Relaxed point defects in Ca2ZnIrO6 (P21/c)

Each is one defect in a periodic cell, named by the atoms that it adds and removes. Nearby atoms may have rearranged, and its site needn't be the most stable one. Unless it was free, the lattice is the bulk crystal's, which may come from another functional.

One O vacancy (Ca16Ir8O47Zn8, net moment 1.1 μB), relaxed in r2SCAN:
79
Lattice="-10.7729 -0.0036 0.0126 -5.3739 5.5919 -7.6547 -5.3777 -5.5954 -7.6546" pbc="T T T"
Ca -13.53 -0.365 -13.405
Ca -18.894 -0.35 -13.366
O -11.283 0.136 -13.348
O -16.641 0.16 -13.312
O -15.126 -1.646 -11.883
O -9.731 -1.598 -11.893
O -9.189 1.123 -11.887
O -14.53 1.027 -11.824
Zn -18.828 -2.801 -11.467
Zn -13.469 -2.783 -11.463
Ir -16.107 -0.037 -11.461
Ir -10.748 0.002 -11.491
Zn -18.673 2.677 -11.462
Zn -13.443 2.763 -11.482
O -17.701 -1.081 -11.103
O -12.319 -1.05 -11.115
O -11.704 1.65 -11.113
O -17.077 1.576 -11.027
Ca -16.255 -2.48 -9.553
O -15.593 -0.223 -9.603
O -10.233 -0.153 -9.635
Ca -13.365 0.336 -9.574
Ca -7.979 0.324 -9.562
O -8.596 2.64 -9.571
O -14.001 -2.95 -9.456
O -8.583 -2.994 -9.528
Ca -10.836 -2.43 -9.509
O -13.947 2.621 -9.499
Ca -16.193 3.125 -9.523
Ca -10.866 3.094 -9.453
O -7.063 -1.204 -8.054
O -7.059 4.394 -8.066
O -11.889 -3.865 -7.974
O -6.487 -3.875 -7.997
O -12.462 -1.18 -8.018
O -11.909 1.691 -7.972
O -6.499 1.712 -8.022
O -12.445 4.402 -8.037
Ir -8.074 -2.815 -7.664
Zn -10.737 -0.007 -7.667
Ir -8.067 2.788 -7.683
Ir -13.469 -2.796 -7.617
Zn -16.14 -0.028 -7.645
Ir -13.463 2.793 -7.634
Zn -16.147 5.569 -7.647
Zn -10.757 5.584 -7.641
O -9.082 -4.428 -7.27
O -9.649 -1.749 -7.314
O -9.068 1.172 -7.294
O -9.653 3.842 -7.32
O -15.025 3.862 -7.278
O -14.465 -4.409 -7.225
O -15.019 -1.713 -7.166
O -14.495 1.201 -7.241
Ca -10.677 -3.151 -5.751
Ca -5.348 -3.215 -5.808
O -7.571 -2.637 -5.802
Ca -8.18 -0.354 -5.75
Ca -13.41 -0.266 -5.808
Ca -5.317 2.47 -5.76
O -12.936 2.941 -5.776
O -7.57 2.945 -5.82
O -12.958 -2.589 -5.736
O -5.9 0.13 -5.659
O -11.199 0.152 -5.687
Ca -10.665 2.436 -5.746
O -9.757 -1.635 -4.201
O -3.801 0.994 -4.203
O -9.165 1.036 -4.147
Ir -10.753 -0.026 -3.811
Ir -5.41 0.043 -3.813
O -12.366 -1.088 -3.482
O -6.887 -1.119 -3.465
O -11.765 1.578 -3.431
O -6.45 1.716 -3.371
O -4.835 -0.234 -2.01
O -10.253 -0.185 -1.948
Ca -8.009 0.349 -1.915
Ca -2.591 0.321 -1.931
